Relaxed structures: P21/m MoTe2(001) on F-43m GaSb(110)

6 cells of MoTe2(001) on 5 of GaSb(110), with [010] along [1-11]; the film is strained by +0.9% and −1.5% in the plane and +0.8% along its normal. The learned potential PET-MAD placed the film on the substrate, for up to three pairs of terminations. DFT then relaxed up to 6 Å on each side of the interface, with the rest of the substrate held and the rest of the film rigid, and the same atoms of each slab alone.

The interface (55 Ga, 24 Mo, 55 Sb and 48 Te atoms), relaxed in r2SCAN+rVV10:
182
Lattice="-8.6404 6.1097 0 -4.3202 -12.2194 0 0 0 50.4" pbc="T T F"
Sb -6.486 -10.483 7.08
Sb -10.806 -4.374 7.08
Sb -6.486 -4.373 7.08
Sb -2.166 -4.373 7.08
Sb -6.486 1.736 7.08
Ga -4.328 -11.761 7.86
Ga -8.648 -5.651 7.86
Ga -4.328 -5.651 7.86
Ga -8.648 0.458 7.86
Ga -4.328 0.458 7.86
Ga -6.476 -9.193 9.418
Ga -10.796 -3.083 9.418
Ga -6.476 -3.083 9.418
Ga -2.156 -3.083 9.418
Ga -6.476 3.026 9.418
Sb -8.638 -7.652 9.546
Sb -4.317 -7.652 9.546
Sb -8.638 -1.542 9.546
Sb -4.317 -1.542 9.546
Sb -8.637 4.568 9.546
Ga -4.317 -12.205 11.689
Sb -6.477 -10.667 11.653
Ga -8.638 -6.095 11.689
Ga -4.317 -6.095 11.689
Sb -10.797 -4.557 11.653
Sb -6.477 -4.557 11.653
Sb -2.157 -4.557 11.653
Ga -8.638 0.015 11.689
Ga -4.317 0.015 11.689
Sb -6.477 1.552 11.653
Ga -6.48 -9.165 13.834
Sb -8.64 -7.637 13.834
Sb -4.32 -7.637 13.834
Ga -10.801 -3.055 13.834
Ga -6.48 -3.055 13.834
Ga -2.16 -3.055 13.834
Sb -8.64 -1.527 13.834
Sb -4.32 -1.527 13.834
Ga -6.48 3.055 13.834
Sb -8.64 4.582 13.834
Ga -8.64 -6.11 15.995
Ga -4.32 -6.11 15.995
Sb -10.801 -4.582 15.995
Sb -6.48 -4.582 15.995
Sb -2.16 -4.582 15.995
Ga -8.64 0 15.995
Ga -4.32 0 15.995
Ga 0 0 15.995
Sb -6.48 1.527 15.995
Sb -2.16 1.527 15.995
Ga -6.48 -9.165 18.155
Sb -8.64 -7.637 18.155
Sb -4.32 -7.637 18.155
Ga -10.801 -3.055 18.155
Ga -6.48 -3.055 18.155
Ga -2.16 -3.055 18.155
Sb -8.64 -1.527 18.155
Sb -4.32 -1.527 18.155
Ga -6.48 3.055 18.155
Sb -8.64 4.582 18.155
Ga -8.64 -6.11 20.315
Ga -4.32 -6.11 20.315
Sb -10.801 -4.582 20.315
Sb -6.48 -4.582 20.315
Sb -2.16 -4.582 20.315
Ga -8.64 0 20.315
Ga -4.32 0 20.315
Ga 0 0 20.315
Sb -6.48 1.527 20.315
Sb -2.16 1.527 20.315
Ga -6.48 -9.165 22.475
Sb -8.64 -7.637 22.475
Sb -4.32 -7.637 22.475
Ga -10.801 -3.055 22.475
Ga -6.48 -3.055 22.475
Ga -2.16 -3.055 22.475
Sb -8.64 -1.527 22.475
Sb -4.32 -1.527 22.475
Ga -6.48 3.055 22.475
Sb -8.64 4.582 22.475
Sb -6.479 -10.676 24.643
Ga -12.951 -6.092 24.614
Ga -8.644 -6.101 24.624
Ga -4.325 -6.105 24.621
Sb -6.483 -4.568 24.649
Sb -2.163 -4.578 24.633
Ga -8.637 -0.002 24.629
Ga -4.323 0.011 24.617
Sb -6.48 1.54 24.643
Sb -10.796 -4.554 24.655
Sb -8.628 4.543 26.747
Ga -6.482 -9.192 26.85
Sb -8.643 -7.653 26.784
Sb -4.319 -7.651 26.782
Ga -2.173 -3.068 26.812
Sb -8.629 -1.561 26.788
Sb -4.339 -1.546 26.766
Ga -10.802 -3.086 26.881
Ga -6.475 -3.121 26.883
Ga -6.471 2.999 26.865
Ga -4.295 -11.813 28.447
Ga -8.643 -5.675 28.504
Ga -4.314 -5.673 28.5
Ga -8.618 0.445 28.465
Ga -4.338 0.423 28.49
Sb -2.138 -4.341 29.137
Sb -6.467 -10.527 29.154
Sb -10.808 -4.373 29.226
Sb -6.479 -4.382 29.249
Sb -6.476 1.752 29.235
Te -4.664 -10.908 32.36
Te -7.592 -8.842 32.36
Te -10.451 -6.844 32.366
Te -3.987 -3.772 32.358
Te -6.858 -1.725 32.364
Te -9.715 0.274 32.371
Te -4.352 -7.365 32.915
Te -3.639 -0.243 32.925
Te -9.391 3.827 32.92
Te -7.252 -5.345 32.97
Te -10.103 -3.302 32.964
Te -6.523 1.783 33.002
Mo -5.772 -9.38 34.279
Mo -8.666 -7.34 34.329
Mo -11.52 -5.31 34.315
Mo -2.175 -4.29 34.288
Mo -5.057 -2.249 34.303
Mo -7.932 -0.221 34.336
Mo -4.915 -5.101 34.519
Mo -7.788 -3.062 34.537
Mo -10.671 -1.03 34.528
Mo -1.303 -0.013 34.51
Mo -4.188 2.031 34.526
Mo -7.082 4.067 34.535
Te -3.459 -9.142 35.864
Te -6.322 -7.113 35.866
Te -9.209 -5.07 35.886
Te -2.725 -2.016 35.855
Te -5.596 0.017 35.878
Te -8.506 2.061 35.874
Te -3.108 -5.599 36.463
Te -5.98 -3.57 36.475
Te -8.875 -1.541 36.49
Te -2.373 1.526 36.456
Te -5.275 3.548 36.485
Te -8.156 5.599 36.475
Te -4.8 -8.002 39.471
Te -7.68 -5.965 39.471
Te -10.561 -3.929 39.471
Te -1.2 -2.911 39.471
Te -4.08 -0.874 39.471
Te -6.96 1.163 39.471
Te -5.148 -11.544 40.061
Te -8.028 -9.507 40.061
Te -10.908 -7.471 40.061
Te -4.428 -4.416 40.061
Te -7.308 -2.379 40.061
Te -10.188 -0.342 40.061
Mo -3.729 -9.543 41.422
Mo -6.61 -7.506 41.422
Mo -9.49 -5.47 41.422
Mo -3.009 -2.415 41.422
Mo -5.89 -0.378 41.422
Mo -8.77 1.659 41.422
Mo -3.868 -6.685 41.632
Mo -6.748 -4.648 41.632
Mo -9.628 -2.612 41.632
Mo -3.148 0.443 41.632
Mo -6.028 2.48 41.632
Mo -8.908 4.516 41.632
Te -6.054 -9.777 43.02
Te -8.934 -7.741 43.02
Te -11.814 -5.704 43.02
Te -2.454 -4.686 43.02
Te -5.334 -2.649 43.02
Te -8.214 -0.613 43.02
Te -5.68 -6.195 43.583
Te -8.561 -4.158 43.583
Te -11.441 -2.121 43.583
Te -2.08 -1.103 43.583
Te -4.96 0.933 43.583
Te -7.841 2.97 43.583

The strained slab of P21/m MoTe2(001) alone (24 Mo and 48 Te atoms), relaxed in r2SCAN+rVV10:
72
Lattice="-8.6404 6.1097 0 -4.3202 -12.2194 0 0 0 25.6" pbc="T T F"
Te -4.677 -10.884 7.048
Te -7.555 -8.847 7.049
Te -6.836 -1.718 7.048
Te -9.715 0.318 7.05
Te -10.436 -6.809 7.051
Te -3.956 -3.754 7.05
Te -4.335 -7.347 7.63
Te -7.213 -5.309 7.63
Te -10.095 -3.272 7.632
Te -3.615 -0.217 7.631
Te -6.495 1.818 7.63
Te -9.373 3.855 7.63
Mo -5.753 -9.354 8.993
Mo -8.631 -7.318 8.994
Mo -11.516 -5.279 8.995
Mo -2.152 -4.261 8.994
Mo -5.034 -2.224 8.995
Mo -7.912 -0.189 8.994
Mo -4.89 -5.074 9.216
Mo -7.77 -3.038 9.215
Mo -10.652 -1 9.216
Mo -1.288 0.015 9.215
Mo -4.172 2.055 9.215
Mo -7.051 4.09 9.216
Te -3.43 -9.118 10.559
Te -6.31 -7.082 10.558
Te -9.191 -5.046 10.558
Te -2.71 -1.991 10.559
Te -5.59 0.047 10.56
Te -8.47 2.082 10.559
Te -3.08 -5.57 11.163
Te -5.961 -3.537 11.162
Te -8.843 -1.499 11.161
Te -2.363 1.555 11.16
Te -5.241 3.594 11.163
Te -8.121 5.628 11.162
Te -4.65 -7.791 14.228
Te -7.53 -5.755 14.228
Te -10.41 -3.718 14.228
Te -1.05 -2.7 14.228
Te -3.93 -0.663 14.228
Te -6.81 1.373 14.228
Te -4.998 -11.333 14.819
Te -7.878 -9.296 14.819
Te -10.758 -7.26 14.819
Te -4.277 -4.205 14.819
Te -7.158 -2.169 14.819
Te -10.038 -0.132 14.819
Mo -3.579 -9.332 16.18
Mo -6.46 -7.295 16.18
Mo -9.34 -5.259 16.18
Mo -2.859 -2.204 16.18
Mo -5.739 -0.168 16.18
Mo -8.62 1.869 16.18
Mo -3.718 -6.474 16.389
Mo -6.598 -4.438 16.389
Mo -9.478 -2.401 16.389
Mo -2.998 0.654 16.389
Mo -5.878 2.69 16.389
Mo -8.758 4.727 16.389
Te -5.904 -9.567 17.777
Te -8.784 -7.53 17.777
Te -11.664 -5.494 17.777
Te -2.303 -4.475 17.777
Te -5.184 -2.439 17.777
Te -8.064 -0.402 17.777
Te -5.53 -5.984 18.341
Te -8.41 -3.947 18.341
Te -11.291 -1.911 18.341
Te -1.93 -0.892 18.341
Te -4.81 1.144 18.341
Te -7.69 3.181 18.341

The interface (55 Ga, 24 Mo, 55 Sb and 48 Te atoms), relaxed in r2SCAN+rVV10:
182
Lattice="-8.6404 6.1097 0 -4.3202 -12.2194 0 0 0 50.4" pbc="T T F"
Sb -6.486 -10.483 7.085
Sb -10.806 -4.374 7.085
Sb -6.486 -4.373 7.085
Sb -2.166 -4.373 7.085
Sb -6.486 1.736 7.085
Ga -4.328 -11.761 7.865
Ga -8.648 -5.651 7.865
Ga -4.328 -5.651 7.865
Ga -8.648 0.458 7.865
Ga -4.328 0.458 7.865
Ga -6.476 -9.193 9.423
Ga -10.796 -3.083 9.423
Ga -6.476 -3.083 9.423
Ga -2.156 -3.083 9.423
Ga -6.476 3.026 9.423
Sb -8.638 -7.652 9.551
Sb -4.317 -7.652 9.551
Sb -8.638 -1.542 9.551
Sb -4.317 -1.542 9.551
Sb -8.637 4.568 9.551
Ga -4.317 -12.205 11.694
Sb -6.477 -10.667 11.658
Ga -8.638 -6.095 11.694
Ga -4.317 -6.095 11.694
Sb -10.797 -4.557 11.658
Sb -6.477 -4.557 11.658
Sb -2.157 -4.557 11.658
Ga -8.638 0.015 11.694
Ga -4.317 0.015 11.694
Sb -6.477 1.552 11.658
Ga -6.48 -9.165 13.84
Sb -8.64 -7.637 13.84
Sb -4.32 -7.637 13.84
Ga -10.801 -3.055 13.84
Ga -6.48 -3.055 13.84
Ga -2.16 -3.055 13.84
Sb -8.64 -1.527 13.84
Sb -4.32 -1.527 13.84
Ga -6.48 3.055 13.84
Sb -8.64 4.582 13.84
Ga -8.64 -6.11 16
Ga -4.32 -6.11 16
Sb -10.801 -4.582 16
Sb -6.48 -4.582 16
Sb -2.16 -4.582 16
Ga -8.64 0 16
Ga -4.32 0 16
Ga 0 0 16
Sb -6.48 1.527 16
Sb -2.16 1.527 16
Ga -6.48 -9.165 18.16
Sb -8.64 -7.637 18.16
Sb -4.32 -7.637 18.16
Ga -10.801 -3.055 18.16
Ga -6.48 -3.055 18.16
Ga -2.16 -3.055 18.16
Sb -8.64 -1.527 18.16
Sb -4.32 -1.527 18.16
Ga -6.48 3.055 18.16
Sb -8.64 4.582 18.16
Ga -8.64 -6.11 20.32
Ga -4.32 -6.11 20.32
Sb -10.801 -4.582 20.32
Sb -6.48 -4.582 20.32
Sb -2.16 -4.582 20.32
Ga -8.64 0 20.32
Ga -4.32 0 20.32
Ga 0 0 20.32
Sb -6.48 1.527 20.32
Sb -2.16 1.527 20.32
Ga -6.48 -9.165 22.48
Sb -8.64 -7.637 22.48
Sb -4.32 -7.637 22.48
Ga -10.801 -3.055 22.48
Ga -6.48 -3.055 22.48
Ga -2.16 -3.055 22.48
Sb -8.64 -1.527 22.48
Sb -4.32 -1.527 22.48
Ga -6.48 3.055 22.48
Sb -8.64 4.582 22.48
Ga -4.32 -12.209 24.625
Ga -8.642 -6.098 24.623
Ga -4.319 -6.11 24.634
Sb -6.481 -4.572 24.645
Sb -2.159 -4.576 24.646
Ga -8.641 0.006 24.625
Ga -4.31 0.012 24.623
Sb -6.479 1.538 24.644
Sb -6.474 -10.668 24.656
Sb -10.802 -4.562 24.659
Sb -8.629 -7.656 26.775
Sb -4.309 -7.659 26.8
Ga -6.492 -3.073 26.838
Sb -4.303 -1.574 26.758
Sb -8.655 -1.543 26.781
Ga -6.483 3.04 26.834
Sb -8.651 4.564 26.78
Ga -6.473 -9.204 26.882
Ga -10.797 -3.11 26.893
Ga -2.147 -3.124 26.871
Ga -4.293 0.414 28.44
Ga -4.325 -11.794 28.502
Ga -8.628 -5.682 28.489
Ga -4.298 -5.663 28.5
Ga -8.647 0.433 28.499
Sb -6.456 1.718 29.137
Sb -6.484 -10.488 29.229
Sb -10.798 -4.403 29.239
Sb -6.468 -4.345 29.174
Sb -2.146 -4.351 29.252
Te -5.535 -6.067 32.384
Te -8.45 -3.99 32.361
Te -11.309 -1.946 32.372
Te -1.946 -0.954 32.377
Te -4.809 1.078 32.376
Te -7.737 3.15 32.361
Te -8.771 -7.527 32.923
Te -8.057 -0.398 32.92
Te -5.864 -9.566 32.994
Te -11.658 -5.492 32.955
Te -2.284 -4.478 33.005
Te -5.156 -2.437 32.951
Mo -4.448 -7.571 34.344
Mo -7.362 -5.513 34.296
Mo -10.237 -3.485 34.315
Mo -3.737 -0.439 34.329
Mo -6.637 1.617 34.286
Mo -9.51 3.638 34.337
Mo -4.614 -4.716 34.541
Mo -7.5 -2.666 34.516
Mo -10.362 -0.647 34.546
Mo -1.006 0.371 34.548
Mo -3.886 2.418 34.528
Mo -6.78 4.458 34.524
Te -3.905 -9.839 35.898
Te -6.803 -7.788 35.873
Te -9.672 -5.762 35.871
Te -3.201 -2.708 35.892
Te -6.081 -0.663 35.863
Te -8.937 1.364 35.883
Te -3.526 -6.232 36.499
Te -6.427 -4.202 36.468
Te -9.284 -2.173 36.483
Te -2.813 0.898 36.489
Te -5.696 2.92 36.464
Te -8.563 4.96 36.494
Te -5.235 -8.639 39.478
Te -8.115 -6.602 39.478
Te -10.995 -4.566 39.478
Te -1.635 -3.548 39.478
Te -4.515 -1.511 39.478
Te -7.395 0.526 39.478
Te -4.882 -5.095 40.069
Te -7.763 -3.059 40.069
Te -10.643 -1.022 40.069
Te -1.282 -0.004 40.069
Te -4.162 2.033 40.069
Te -7.043 4.069 40.069
Mo -3.42 -9.132 41.427
Mo -6.3 -7.096 41.427
Mo -9.18 -5.059 41.427
Mo -2.7 -2.004 41.427
Mo -5.58 0.032 41.427
Mo -8.46 2.069 41.427
Mo -6.158 -9.956 41.635
Mo -9.038 -7.92 41.635
Mo -11.918 -5.883 41.635
Mo -2.558 -4.865 41.635
Mo -5.438 -2.828 41.635
Mo -8.318 -0.792 41.635
Te -3.977 -6.872 43.027
Te -6.857 -4.835 43.027
Te -9.737 -2.799 43.027
Te -3.257 0.256 43.027
Te -6.137 2.293 43.027
Te -9.017 4.329 43.027
Te -4.347 -10.453 43.586
Te -7.227 -8.416 43.586
Te -10.107 -6.38 43.586
Te -3.627 -3.325 43.586
Te -6.507 -1.288 43.586
Te -9.387 0.748 43.586

The strained slab of P21/m MoTe2(001) alone (24 Mo and 48 Te atoms), relaxed in r2SCAN+rVV10:
72
Lattice="-8.6404 6.1097 0 -4.3202 -12.2194 0 0 0 25.6" pbc="T T F"
Te -5.535 -6.028 7.077
Te -8.414 -3.99 7.075
Te -11.294 -1.954 7.075
Te -1.934 -0.935 7.075
Te -4.814 1.101 7.075
Te -7.695 3.137 7.077
Te -5.87 -9.557 7.66
Te -8.75 -7.519 7.659
Te -11.629 -5.483 7.659
Te -2.27 -4.464 7.658
Te -5.149 -2.428 7.659
Te -8.03 -0.392 7.66
Mo -4.452 -7.551 9.021
Mo -7.334 -5.514 9.021
Mo -10.214 -3.477 9.02
Mo -3.732 -0.422 9.02
Mo -6.612 1.613 9.021
Mo -9.495 3.651 9.021
Mo -4.596 -4.704 9.237
Mo -7.473 -2.669 9.237
Mo -10.357 -0.629 9.236
Mo -0.993 0.386 9.236
Mo -3.877 2.426 9.236
Mo -6.756 4.461 9.237
Te -3.897 -9.826 10.588
Te -6.778 -7.788 10.588
Te -9.659 -5.752 10.588
Te -3.179 -2.697 10.588
Te -6.057 -0.661 10.588
Te -8.938 1.376 10.588
Te -3.514 -6.226 11.187
Te -6.393 -4.19 11.188
Te -9.273 -2.151 11.185
Te -2.792 0.903 11.185
Te -5.674 2.939 11.187
Te -8.553 4.975 11.187
Te -5.104 -8.468 14.218
Te -7.984 -6.432 14.218
Te -10.864 -4.395 14.218
Te -1.503 -3.377 14.218
Te -4.383 -1.34 14.218
Te -7.264 0.696 14.218
Te -4.751 -4.925 14.809
Te -7.631 -2.888 14.809
Te -10.511 -0.851 14.809
Te -1.151 0.167 14.809
Te -4.031 2.203 14.809
Te -6.911 4.24 14.809
Mo -3.289 -8.962 16.167
Mo -6.169 -6.925 16.167
Mo -9.049 -4.889 16.167
Mo -2.568 -1.834 16.167
Mo -5.449 0.203 16.167
Mo -8.329 2.24 16.167
Mo -6.027 -9.786 16.375
Mo -8.907 -7.749 16.375
Mo -11.787 -5.713 16.375
Mo -2.427 -4.694 16.375
Mo -5.307 -2.658 16.375
Mo -8.187 -0.621 16.375
Te -3.846 -6.701 17.768
Te -6.726 -4.665 17.768
Te -9.606 -2.628 17.768
Te -3.126 0.427 17.768
Te -6.006 2.463 17.768
Te -8.886 4.5 17.768
Te -4.216 -10.282 18.326
Te -7.096 -8.246 18.326
Te -9.976 -6.209 18.326
Te -3.496 -3.154 18.326
Te -6.376 -1.118 18.326
Te -9.256 0.919 18.326
